Relaxed structures: I4/mmm Ba2ZnN2(001) on Fm-3m MgO(100)

1 cell of Ba2ZnN2(001) on 2 of MgO(100), with [100] along [001]; the film is strained by +0.9% and +0.9% in the plane and −0.3% along its normal. The learned potential PET-MAD placed the film on the substrate, for up to three pairs of terminations. DFT then relaxed up to 6 Å on each side of the interface, with the rest of the substrate held and the rest of the film rigid, and the same atoms of each slab alone.

The interface (8 Ba, 18 Mg, 8 N, 18 O and 4 Zn atoms), relaxed in r2SCAN+rVV10:
56
Lattice="2.9591 2.9591 0 -2.9591 2.9591 0 0 0 56" pbc="T T F"
O 1.477 1.479 6.663
Mg -0.003 2.959 6.679
Mg 2.956 2.959 6.679
O 1.477 4.438 6.663
Mg 1.477 1.479 8.767
O -0.003 2.958 8.786
O 2.956 2.959 8.786
Mg 1.477 4.439 8.767
O 1.478 1.479 10.879
Mg -0.002 2.959 10.862
Mg 2.957 2.959 10.862
O 1.478 4.438 10.879
O 0 0 12.962
Mg -1.48 1.48 12.962
Mg 1.48 1.48 12.962
O 0 2.959 12.962
Mg 0 0 15.054
O -1.48 1.48 15.054
O 1.48 1.48 15.054
Mg 0 2.959 15.054
O 0 0 17.146
Mg -1.48 1.48 17.146
Mg 1.48 1.48 17.146
O 0 2.959 17.146
O 1.477 1.477 19.247
Mg -0.001 2.959 19.231
O 1.479 4.438 19.247
Mg 2.956 2.957 19.256
O 0 2.96 21.325
O 2.952 2.953 21.348
Mg -1.478 1.482 21.356
Mg 1.472 1.473 21.36
Mg 0.013 2.973 23.261
O -1.473 1.489 23.578
O 1.46 1.461 23.56
Mg 2.921 2.924 23.905
Ba -0.33 2.646 26.125
N 2.901 2.908 26.263
Zn 2.611 2.64 28.026
N 2.405 2.455 29.824
Ba -0.452 2.55 30.001
Ba 2.489 2.532 32.416
N -0.471 2.53 32.591
Zn -0.47 2.532 34.416
N -0.47 2.532 36.242
Ba 2.49 2.533 36.416
Ba -0.47 2.532 38.853
N 2.489 2.53 39.027
Zn 2.489 2.532 40.853
N 2.489 2.532 42.678
Ba -0.469 2.533 42.852
Ba 2.488 2.532 45.27
N -0.475 2.533 45.406
Zn -0.463 2.531 47.223
N -0.45 2.529 49.029
Ba 2.507 2.536 49.395

The strained slab of I4/mmm Ba2ZnN2(001) alone (8 Ba, 8 N and 4 Zn atoms), relaxed in r2SCAN+rVV10:
20
Lattice="2.9591 2.9591 0 -2.9591 2.9591 0 0 0 38.4" pbc="T T F"
Ba -0.384 2.381 7.51
N -0.075 5.025 7.825
Zn -0.392 5.354 9.582
N 2.386 2.583 11.379
Ba -0.48 2.488 11.547
Ba 2.462 2.505 13.973
N -0.497 2.502 14.147
Zn -0.497 2.504 15.973
N -0.496 2.504 17.798
Ba 2.463 2.505 17.972
Ba -0.497 2.505 20.409
N 2.462 2.502 20.583
Zn 2.462 2.504 22.409
N 2.463 2.504 24.235
Ba -0.496 2.505 24.408
Ba 2.461 2.504 26.827
N -0.501 2.505 26.962
Zn -0.49 2.503 28.779
N -0.477 2.501 30.585
Ba 2.481 2.508 30.951
